Relaxed crystal structures

MgAl2O4 (P213), relaxed in r2SCAN:
{"group": "P2_13", "cell": {"a": 8.067}, "sites": [["Mg", "4a", 1.0007, 1.0007, 1.0007], ["Al", "4a", 0.2511, 0.2511, 0.2511], ["Mg", "4a", 0.6261, 0.6261, 0.6261], ["Al", "12b", 0.1287, 0.3731, 0.8705], ["O", "4a", 0.3833, 0.3833, 0.3833], ["O", "4a", 0.8634, 0.8634, 0.8634], ["O", "12b", 0.1116, 0.1314, 0.3836], ["O", "12b", 0.1246, 0.1452, 0.8592]]}

MgAl2O4 (Pmma), relaxed in r2SCAN:
{"group": "Pmma", "cell": {"a": 5.627, "b": 2.918, "c": 8.1}, "sites": [["Mg", "2b", 0, 0.5, 0], ["Al", "2e", 0.25, 0, 0.2687], ["Al", "2f", 0.25, 0.5, 0.6214], ["O", "2e", 0.25, 0, 0.0363], ["O", "2e", 0.25, 0, 0.5007], ["O", "4j", 0.0177, 0.5, 0.2622]]}

MgAl2O4 (P21/m), relaxed in r2SCAN:
{"group": "P2_1/m", "cell": {"a": 5.685, "b": 2.922, "c": 15.85, "beta": 90.27}, "sites": [["Mg", "2e", 0.1144, 0.75, 0.0687], ["Mg", "2e", 0.6313, 0.75, 0.072], ["Al", "2e", 0.3729, 0.25, 0.205], ["Al", "2e", 0.8759, 0.75, 0.2567], ["Al", "2e", 0.3768, 0.75, 0.3857], ["Al", "2e", 0.8616, 0.25, 0.4347], ["O", "2e", 0.3761, 0.25, 0.0811], ["O", "2e", 0.8669, 0.25, 0.0605], ["O", "2e", 0.1468, 0.75, 0.2001], ["O", "2e", 0.6002, 0.75, 0.2024], ["O", "2e", 0.3701, 0.25, 0.324], ["O", "2e", 0.881, 0.25, 0.3175], ["O", "2e", 0.1048, 0.75, 0.4445], ["O", "2e", 0.6537, 0.75, 0.4366]]}

MgAl2O4 (Cm), relaxed in r2SCAN:
{"group": "Cm", "cell": {"a": 11.438, "b": 11.414, "c": 8.094, "beta": 90.15}, "sites": [["Al", "2a", 0, 0, 0], ["Mg", "2a", 0.4999, 0, 0.0001], ["Mg", "4b", 0.25, 0.2497, 0.4994], ["Mg", "2a", 0.2526, 0, 0.247], ["Mg", "2a", 0.7516, 0, 0.2483], ["Mg", "4b", 0.502, 0.2498, 0.7477], ["Mg", "2a", 0.8766, 0, 0.6228], ["Al", "2a", 0.6263, 0, 0.6258], ["Al", "2a", 0.125, 0, 0.6201], ["Al", "2a", 0.3755, 0, 0.6242], ["Al", "4b", 0.8749, 0.2495, 0.1225], ["Al", "4b", 0.1271, 0.2498, 0.1223], ["Al", "4b", 0.75, 0.1255, 0.8746], ["Al", "4b", 0.2508, 0.1264, 0.8746], ["Al", "4b", 0.0011, 0.3743, 0.3735], ["Al", "4b", 0.0021, 0.123, 0.3755], ["O", "2a", 0.1296, 0, 0.8707], ["O", "2a", 0.868, 0, 0.8827], ["O", "4b", 0.0026, 0.1305, 0.1259], ["O", "2a", 0.6401, 0, 0.8657], ["O", "2a", 0.3591, 0, 0.8635], ["O", "4b", 0.5003, 0.1413, 0.1356], ["O", "4b", 0.3901, 0.2523, 0.3569], ["O", "4b", 0.1124, 0.2484, 0.3544], ["O", "4b", 0.243, 0.3841, 0.6444], ["O", "4b", 0.2506, 0.1103, 0.641], ["O", "2a", 0.3898, 0, 0.3859], ["O", "2a", 0.1158, 0, 0.3839], ["O", "4b", 0.2517, 0.1382, 0.1094], ["O", "2a", 0.8948, 0, 0.3721], ["O", "2a", 0.6123, 0, 0.3867], ["O", "4b", 0.7505, 0.1395, 0.1108], ["O", "4b", 0.6389, 0.2512, 0.8899], ["O", "4b", 0.3627, 0.2503, 0.8874], ["O", "4b", 0.5107, 0.3837, 0.6056], ["O", "4b", 0.4988, 0.1111, 0.6098]]}

MgAl2O4 (Pnma), relaxed in r2SCAN:
{"group": "Pbnm", "cell": {"a": 4.765, "b": 9.95, "c": 5.792}, "sites": [["Al", "4a", 0, 0, 0], ["Mg", "4c", 0.9862, 0.2745, 0.25], ["Al", "4c", 0.4299, 0.091, 0.25], ["O", "4c", 0.7923, 0.0816, 0.25], ["O", "4c", 0.2643, 0.4348, 0.25], ["O", "8d", 0.2446, 0.1529, 0.011]]}
